Relaxed structures: F-43m BeS(110) on P3221 SiO2(10-11)

4 cells of BeS(110) on 2 of SiO2(10-11), with [001] along [1-210]; the film is strained by +0.2% and −0.6% in the plane and +0.2% along its normal. The learned potential PET-MAD placed the film on the substrate, for up to three pairs of terminations. DFT then relaxed up to 6 Å on each side of the interface, with the rest of the substrate held and the rest of the film rigid, and the same atoms of each slab alone.

The interface (44 Be, 72 O, 44 S and 36 Si atoms), relaxed in r2SCAN+rVV10:
196
Lattice="4.874 0 0 0 13.6808 0 0 0 51.2" pbc="T T F"
O 3.217 0.142 6.782
O 0.78 6.982 6.782
O 3.18 5.485 6.928
O 0.743 12.325 6.928
Si 2.142 6.693 7.392
Si 4.579 13.533 7.392
O 1.702 3.316 7.513
O 4.139 10.157 7.513
Si 2.88 4.304 7.971
Si 0.443 11.144 7.971
O 0.51 1.047 8.126
O 2.947 7.887 8.126
Si 0.67 2.579 8.519
O 4.133 3.442 8.536
Si 3.107 9.419 8.519
O 1.696 10.282 8.536
O 1.983 5.482 8.97
O 4.42 12.323 8.97
O 1.455 2.608 9.968
O 3.892 9.449 9.968
O 3.413 0.697 10.339
O 0.976 7.538 10.339
Si 1.172 5.924 10.36
Si 3.609 12.764 10.36
O 4.59 5.261 10.562
O 2.153 12.101 10.562
Si 2.519 1.904 10.979
Si 0.082 8.745 10.979
O 2.13 5.372 11.536
O 4.567 12.213 11.536
O 3.544 3.045 11.557
O 1.107 9.886 11.557
Si 3.569 4.657 11.684
Si 1.132 11.497 11.684
O 1.675 1.264 12.194
O 4.112 8.105 12.194
O 4.112 5.041 13.152
O 1.675 11.881 13.152
Si 1.132 1.648 13.662
Si 3.569 8.488 13.662
O 1.107 3.26 13.789
O 3.544 10.1 13.789
O 4.529 1.033 13.857
O 2.092 7.874 13.857
Si 0.173 4.455 14.334
Si 2.61 11.295 14.334
O 2.092 1.036 14.81
O 4.529 7.876 14.81
O 1.107 5.65 14.879
O 3.544 12.49 14.879
Si 3.569 0.421 15.006
Si 1.132 7.262 15.006
O 4.112 3.869 15.516
O 1.675 10.709 15.516
O 4.112 0.805 16.474
O 1.675 7.645 16.474
Si 3.569 4.253 16.984
Si 1.132 11.093 16.984
O 3.544 5.864 17.11
O 1.107 12.705 17.11
O 2.092 3.638 17.179
O 4.529 10.478 17.179
Si 0.173 0.219 17.655
Si 2.61 7.059 17.655
O 4.529 3.641 18.132
O 2.092 10.481 18.132
O 1.107 1.414 18.2
O 3.544 8.255 18.2
Si 1.132 3.026 18.327
Si 3.569 9.866 18.327
O 1.675 6.474 18.837
O 4.112 13.314 18.837
O 1.675 3.41 19.795
O 4.112 10.25 19.795
Si 3.674 0.071 20.338
Si 1.161 6.984 20.276
O 3.611 1.685 20.374
O 4.47 6.673 20.45
O 1.255 8.593 20.447
O 2.267 13.104 20.748
Si 2.844 3.017 20.835
O 3.869 4.248 20.91
Si 0.204 9.711 20.979
Si 3.61 5.745 21.439
O 2.057 6.207 21.38
O 4.71 13.242 21.443
O 1.106 10.913 21.541
Si 1.203 12.502 21.801
O 4.187 9.132 22.238
O 2.264 2.855 22.322
O 4.093 5.862 22.948
O 1.512 12.715 23.381
O 3.636 11.294 23.569
Si 4.056 9.764 23.729
Si 1.726 3.137 23.802
O 3.659 0.284 23.863
O 0.406 2.239 23.866
O 1.282 4.643 24.095
Si 0.194 5.84 24.215
O 1.161 7.159 24.154
Si 2.895 12.581 24.231
O 0.621 9.703 24.477
Si 4.098 1.575 24.682
O 3.068 8.915 24.736
O 2.871 2.634 24.864
Si 1.533 8.472 24.958
O 4.116 5.894 25.495
O 2.912 12.469 25.813
S 0.076 0.983 26.568
Be 4.489 5.884 26.931
Be 3.924 12.764 26.887
S 0.823 7.962 27.029
S 0.601 11.34 27.146
S 0.853 4.263 27.21
Be 4.523 2.719 27.474
Be 4.609 9.649 27.519
S 3.206 6.132 28.76
Be 2.013 7.834 28.812
Be 1.774 11.312 28.819
Be 1.919 4.463 28.897
S 3.107 9.584 28.884
S 3.061 12.96 28.878
S 3.129 2.722 28.959
Be 2.12 0.991 29.207
Be 4.341 6.156 30.545
S 0.716 7.848 30.538
S 0.651 1.004 30.6
Be 4.374 2.763 30.644
S 0.705 4.455 30.622
Be 4.341 9.553 30.599
S 0.673 11.259 30.619
Be 4.314 12.93 30.573
Be 1.903 1.011 32.314
S 3.127 2.723 32.314
Be 1.903 4.432 32.314
S 3.127 6.143 32.314
Be 1.903 7.852 32.314
S 3.127 9.563 32.314
Be 1.903 11.272 32.314
S 3.127 12.983 32.314
S 0.69 1.013 34.037
Be 4.34 2.721 34.036
S 0.69 4.433 34.037
Be 4.34 6.142 34.036
S 0.69 7.853 34.037
Be 4.34 9.562 34.036
S 0.69 11.273 34.037
Be 4.34 12.982 34.036
Be 1.903 1.011 35.759
S 3.127 2.723 35.759
Be 1.903 4.432 35.759
S 3.127 6.143 35.759
Be 1.903 7.852 35.759
S 3.127 9.563 35.759
Be 1.903 11.272 35.759
S 3.127 12.983 35.759
S 0.69 1.013 37.482
Be 4.34 2.721 37.482
S 0.69 4.433 37.482
Be 4.34 6.142 37.482
S 0.69 7.853 37.482
Be 4.34 9.562 37.482
S 0.69 11.273 37.482
Be 4.34 12.982 37.482
Be 1.903 1.011 39.204
S 3.127 2.723 39.205
Be 1.903 4.432 39.204
S 3.127 6.143 39.205
Be 1.903 7.852 39.204
S 3.127 9.563 39.205
Be 1.903 11.272 39.204
S 3.127 12.983 39.205
S 0.697 1.011 40.929
Be 4.347 2.721 40.898
S 0.697 4.431 40.929
Be 4.347 6.141 40.898
S 0.697 7.852 40.929
Be 4.347 9.562 40.898
S 0.697 11.272 40.929
Be 4.347 12.982 40.898
S 3.125 2.721 42.627
S 3.125 6.141 42.627
S 3.125 9.562 42.627
S 3.125 12.982 42.627
Be 1.906 1.01 42.684
Be 1.906 4.431 42.684
Be 1.906 7.851 42.684
Be 1.906 11.271 42.684
Be 4.685 2.72 43.944
Be 4.685 6.14 43.944
Be 4.685 9.56 43.944
Be 4.685 12.98 43.944
S 0.753 1.009 44.436
S 0.753 4.429 44.436
S 0.753 7.849 44.436
S 0.753 11.27 44.436

The strained slab of F-43m BeS(110) alone (44 Be and 44 S atoms), relaxed in r2SCAN+rVV10:
88
Lattice="4.874 0 0 0 13.6808 0 0 0 30.72" pbc="T T F"
S 0.747 1.01 6.674
S 0.747 4.431 6.674
S 0.747 7.851 6.674
S 0.747 11.271 6.674
Be 4.669 2.721 7.145
Be 4.669 6.141 7.145
Be 4.669 9.561 7.145
Be 4.668 12.981 7.145
Be 1.907 1.011 8.418
Be 1.907 4.431 8.418
Be 1.907 7.851 8.418
Be 1.907 11.271 8.418
S 3.129 2.721 8.483
S 3.13 6.141 8.483
S 3.129 9.561 8.483
S 3.129 12.981 8.483
S 0.705 1.01 10.19
Be 4.352 2.721 10.214
S 0.705 4.431 10.19
Be 4.352 6.141 10.215
S 0.705 7.851 10.19
Be 4.352 9.561 10.214
S 0.705 11.271 10.19
Be 4.352 12.982 10.214
Be 1.908 1.01 11.915
S 3.132 2.721 11.915
Be 1.908 4.43 11.915
S 3.132 6.141 11.915
Be 1.908 7.85 11.915
S 3.132 9.561 11.915
Be 1.908 11.27 11.915
S 3.132 12.982 11.915
S 0.695 1.011 13.637
Be 4.345 2.72 13.637
S 0.695 4.431 13.637
Be 4.345 6.14 13.637
S 0.695 7.851 13.637
Be 4.345 9.56 13.637
S 0.695 11.272 13.637
Be 4.345 12.98 13.637
Be 1.908 1.01 15.36
S 3.132 2.721 15.36
Be 1.908 4.43 15.36
S 3.132 6.141 15.36
Be 1.908 7.85 15.36
S 3.132 9.561 15.36
Be 1.908 11.27 15.36
S 3.132 12.982 15.36
S 0.695 1.011 17.083
Be 4.345 2.72 17.082
S 0.695 4.431 17.083
Be 4.345 6.14 17.082
S 0.695 7.851 17.083
Be 4.345 9.56 17.082
S 0.695 11.272 17.083
Be 4.345 12.98 17.082
Be 1.908 1.01 18.805
S 3.132 2.721 18.805
Be 1.908 4.43 18.805
S 3.132 6.141 18.805
Be 1.908 7.85 18.805
S 3.132 9.561 18.805
Be 1.908 11.27 18.805
S 3.132 12.982 18.805
S 0.702 1.01 20.53
Be 4.352 2.72 20.498
S 0.702 4.43 20.53
Be 4.352 6.14 20.498
S 0.702 7.85 20.53
Be 4.352 9.56 20.498
S 0.702 11.27 20.53
Be 4.352 12.98 20.498
S 3.13 2.72 22.228
S 3.13 6.14 22.228
S 3.13 9.56 22.228
S 3.13 12.98 22.228
Be 1.911 1.009 22.285
Be 1.911 4.429 22.285
Be 1.911 7.849 22.285
Be 1.911 11.269 22.285
Be 4.69 2.718 23.545
Be 4.69 6.138 23.545
Be 4.69 9.559 23.545
Be 4.69 12.979 23.545
S 0.758 1.007 24.037
S 0.758 4.428 24.037
S 0.758 7.848 24.037
S 0.758 11.268 24.037

The interface (44 Be, 72 O, 44 S and 36 Si atoms), relaxed in r2SCAN+rVV10:
196
Lattice="4.874 0 0 0 13.6808 0 0 0 53.76" pbc="T T F"
O 4.256 2.595 7.197
O 1.819 9.435 7.197
Si 3.633 3.105 8.49
Si 1.196 9.945 8.49
O 3.651 4.836 8.689
O 1.214 11.677 8.689
O 2.072 2.795 8.877
O 4.509 9.635 8.877
O 1.151 0.482 9.748
Si 3.029 5.871 9.652
O 3.588 7.322 9.748
Si 0.592 12.712 9.652
Si 1.095 2.146 9.939
O 4.458 2.668 9.886
Si 3.532 8.986 9.939
O 2.021 9.509 9.886
O 1.733 5.514 10.495
O 4.17 12.354 10.495
O 1.631 2.411 11.447
O 4.068 9.251 11.447
Si 1.123 5.906 11.969
Si 3.56 12.747 11.969
O 3.544 0.659 12.072
O 4.487 5.304 12.064
O 1.107 7.499 12.072
O 2.05 12.145 12.064
Si 2.595 1.862 12.598
Si 0.158 8.702 12.598
O 3.544 3.045 13.143
O 2.075 5.252 13.084
O 1.107 9.886 13.143
O 4.512 12.092 13.084
Si 3.569 4.657 13.27
Si 1.132 11.497 13.27
O 1.675 1.264 13.78
O 4.112 8.105 13.78
O 4.112 5.041 14.738
O 1.675 11.881 14.738
Si 1.132 1.648 15.248
Si 3.569 8.488 15.248
O 4.529 1.033 15.443
O 1.107 3.26 15.375
O 2.092 7.874 15.443
O 3.544 10.1 15.375
Si 0.173 4.455 15.92
Si 2.61 11.295 15.92
O 2.092 1.036 16.396
O 4.529 7.876 16.396
O 1.107 5.65 16.465
O 3.544 12.49 16.465
Si 3.569 0.421 16.591
Si 1.132 7.262 16.591
O 4.112 3.869 17.101
O 1.675 10.709 17.101
O 4.112 0.805 18.059
O 1.675 7.645 18.059
Si 3.569 4.253 18.57
Si 1.132 11.093 18.57
O 3.544 5.864 18.696
O 1.107 12.705 18.696
O 2.092 3.638 18.765
O 4.529 10.478 18.765
Si 0.173 0.219 19.241
Si 2.61 7.059 19.241
O 4.529 3.641 19.718
O 2.092 10.481 19.718
O 1.107 1.414 19.786
O 3.544 8.255 19.786
Si 1.132 3.026 19.913
Si 3.569 9.866 19.913
O 1.675 6.474 20.423
O 4.112 13.314 20.423
O 1.675 3.41 21.381
O 4.112 10.25 21.381
Si 3.554 0.074 21.878
Si 1.143 6.84 21.898
O 1.147 8.463 21.903
O 2.043 13.204 22.04
O 3.533 1.659 22.116
O 4.543 6.224 22.105
Si 0.262 9.655 22.491
Si 2.542 2.863 22.627
O 1.23 10.886 22.895
O 2.115 6.291 23.05
Si 1.123 12.456 23.117
O 4.467 13.027 23.072
O 3.477 4.045 23.184
Si 3.582 5.668 23.299
O 1.462 2.287 23.683
O 4.373 9.16 23.796
O 1.718 12.73 24.624
O 4.16 6.106 24.721
Si 0.854 2.654 25.155
O 4.203 2.124 25.348
Si 3.948 9.346 25.343
O 0.964 4.237 25.358
O 2.53 8.638 25.425
O 3.696 11.021 25.482
Si 3.012 12.406 25.471
Si 0.134 5.506 26.002
O 1.726 1.776 26.18
O 1.217 6.614 26.42
O 0.22 9.005 26.392
O 3.529 13.546 26.385
Si 3.27 1.538 26.546
Si 1.614 8.161 26.718
S 3.633 4.734 27.373
O 3.506 1.921 28.038
O 2.509 8.519 27.967
Be 3.772 5.612 29.128
Be 3.534 8.678 29.113
S 0.067 10.349 29.195
Be 3.824 1.373 29.348
S 0.117 7.104 29.297
S 0.36 13.668 29.307
Be 4.137 12.028 29.742
S 2.586 5.257 30.883
Be 1.258 10.307 30.913
S 2.641 1.784 31.023
Be 1.251 7.044 30.969
S 2.519 8.669 31.026
Be 1.382 0.052 31.064
S 2.573 12.041 31.055
Be 1.673 3.535 31.321
S 0.156 3.53 32.688
Be 3.793 5.287 32.688
S 0.129 6.949 32.746
Be 3.759 8.671 32.698
S 0.139 10.356 32.739
S 0.154 0.082 32.76
Be 3.842 1.772 32.762
Be 3.793 12.03 32.758
Be 1.359 0.1 34.45
Be 1.359 3.52 34.45
Be 1.359 6.94 34.45
Be 1.359 10.36 34.45
S 2.583 1.811 34.45
S 2.583 5.231 34.45
S 2.583 8.652 34.45
S 2.583 12.072 34.45
S 0.146 0.101 36.173
Be 3.796 1.81 36.173
S 0.146 3.521 36.173
Be 3.796 5.23 36.173
S 0.146 6.941 36.173
Be 3.796 8.65 36.173
S 0.146 10.362 36.173
Be 3.796 12.07 36.173
Be 1.359 0.1 37.895
S 2.583 1.811 37.896
Be 1.359 3.52 37.895
S 2.583 5.231 37.896
Be 1.359 6.94 37.895
S 2.583 8.652 37.896
Be 1.359 10.36 37.895
S 2.583 12.072 37.896
S 0.146 0.101 39.618
Be 3.796 1.81 39.618
S 0.146 3.521 39.618
Be 3.796 5.23 39.618
S 0.146 6.941 39.618
Be 3.796 8.65 39.618
S 0.146 10.362 39.618
Be 3.796 12.07 39.618
Be 1.359 0.1 41.34
S 2.583 1.811 41.341
Be 1.359 3.52 41.34
S 2.583 5.231 41.341
Be 1.359 6.94 41.34
S 2.583 8.652 41.341
Be 1.359 10.36 41.34
S 2.583 12.072 41.341
Be 3.803 1.81 43.034
Be 3.803 5.23 43.034
Be 3.803 8.65 43.034
Be 3.803 12.07 43.034
S 0.153 0.1 43.065
S 0.153 3.52 43.065
S 0.153 6.94 43.065
S 0.153 10.36 43.065
Be 1.362 0.099 44.82
S 2.581 1.81 44.764
Be 1.362 3.519 44.82
S 2.581 5.23 44.764
Be 1.362 6.939 44.82
S 2.581 8.65 44.764
Be 1.362 10.36 44.82
S 2.581 12.07 44.764
Be 4.141 1.808 46.08
Be 4.141 5.228 46.08
Be 4.141 8.649 46.08
Be 4.141 12.069 46.08
S 0.21 0.098 46.572
S 0.21 3.518 46.572
S 0.21 6.938 46.572
S 0.21 10.358 46.572
